Relaxed structures: SrSnO3/AgTaO3 on AgTaO3(001)

Each layer is strained to the substrate's lattice, and an alloy is one ordered cell. In a superlattice, the layers' middles were held while the interfaces relaxed.

Bulk SrSnO3, strained in its (001) plane, started from a⁻a⁻c⁺ tilts (SrSnO3), relaxed in r2SCAN:
{"group": "Pnma", "cell": {"a": 5.554, "b": 8.317, "c": 5.554}, "sites": [["O", "4c", 0.0077, 0.25, 0.0487], ["O", "8d", 0.2001, 0.026, 0.6999], ["Sn", "4a", 0, 0, 0], ["Sr", "4c", 0.0247, 0.75, 0.4963]]}

A superlattice of the two layers (11 Ag, 72 O, 13 Sn, 13 Sr and 11 Ta atoms), relaxed in r2SCAN:
120
Lattice="5.554 0 0 0 5.554 0 0 0.3587 48.7599" pbc="T T T"
O 3.934 1.061 0.038
O 4.441 3.893 0.03
Ta 0.019 5.523 0.009
O 0.28 0.015 1.946
Ag 2.781 0.017 1.942
Ag 5.553 2.791 1.932
O 2.466 2.781 1.99
O 4.366 1.631 3.718
O 3.989 4.409 3.715
Ta 0.007 0.053 3.946
Ta 2.785 2.83 3.909
O 1.573 1.259 4.141
O 1.212 4.05 4.139
Ag 2.783 0.09 5.893
O 5.247 0.093 5.895
O 3.078 2.869 5.896
Ag 5.544 2.867 5.889
O 1.219 1.688 7.643
O 1.558 4.465 7.643
Ta 0 0.131 7.86
Ta 2.777 2.908 7.86
O 3.996 1.351 8.076
O 4.335 4.128 8.076
O 0.306 0.164 9.825
Ag 2.77 0.164 9.825
Ag 0.007 2.941 9.825
O 2.471 2.941 9.825
O 4.335 1.754 11.573
O 3.996 4.531 11.573
Ta 0 0.197 11.789
Ta 2.777 2.974 11.789
O 1.558 1.417 12.006
O 1.219 4.194 12.006
Ag 2.784 0.229 13.754
O 5.248 0.229 13.754
O 3.083 3.006 13.754
Ag 5.547 3.006 13.754
O 1.207 1.837 15.527
O 1.569 4.615 15.504
Ta 5.553 0.258 15.716
Ta 2.779 3.039 15.717
O 3.983 1.478 15.931
O 4.352 4.249 15.92
O 0.266 0.287 17.686
Ag 2.755 0.307 17.659
Ag 0.008 3.086 17.698
O 2.503 3.119 17.683
O 4.348 1.939 19.497
O 3.927 4.766 19.526
Ta 5.542 0.366 19.659
Ta 2.755 3.144 19.661
O 1.593 1.549 19.811
O 1.212 4.356 19.867
O 5.369 0.357 21.603
O 2.997 3.154 21.604
Sr 2.77 0.372 21.726
Ag 5.524 3.182 21.764
O 1.08 2.061 23.54
Sn 5.539 0.372 23.712
Sn 2.776 3.141 23.713
O 1.695 4.851 23.677
O 3.827 1.43 23.8
O 4.426 4.267 23.895
Sr 2.767 0.342 25.806
O 0.116 0.435 25.797
Sr 0.013 3.119 25.794
O 2.65 3.084 25.798
O 3.858 4.829 27.818
Sn 0.01 0.357 27.88
O 4.487 2.064 27.861
Sn 2.772 3.125 27.881
O 1.063 4.194 27.903
O 1.724 1.409 27.961
Sr 2.798 0.336 29.97
O 5.516 0.346 29.97
Sr 5.551 3.126 29.964
O 2.808 3.16 29.97
Sn 0 0.36 32.055
O 3.839 1.421 32.056
O 1.062 2.075 32.054
Sn 2.777 3.137 32.055
O 4.492 4.198 32.056
O 1.715 4.852 32.054
O 0.002 0.36 34.143
Sr 2.777 0.36 34.143
Sr 0 3.137 34.143
O 2.775 3.137 34.143
Sn 0 0.36 36.231
O 1.715 1.421 36.232
O 4.492 2.075 36.23
Sn 2.777 3.137 36.231
O 1.062 4.198 36.232
O 3.839 4.852 36.23
Sr 2.777 0.359 38.319
O 5.552 0.359 38.319
Sr 0 3.136 38.319
O 2.779 3.136 38.319
Sn 0.004 0.361 40.407
O 3.844 1.427 40.431
O 1.059 2.078 40.392
Sn 2.773 3.139 40.407
O 4.488 4.203 40.429
O 1.719 4.856 40.39
O 0.07 0.344 42.498
Sr 2.762 0.375 42.493
O 2.705 3.128 42.499
Sr 0.016 3.154 42.492
O 4.495 2.071 44.504
O 3.838 4.85 44.513
Sn 5.544 0.358 44.587
Sn 2.787 3.134 44.585
O 1.693 1.436 44.66
O 1.081 4.216 44.665
Sr 2.788 0.358 46.657
O 2.955 3.098 46.661
Sr 5.546 3.138 46.656
O 5.379 5.887 46.692
O 1.162 1.874 48.466
O 1.551 4.697 48.455
Sn 2.769 3.102 48.745
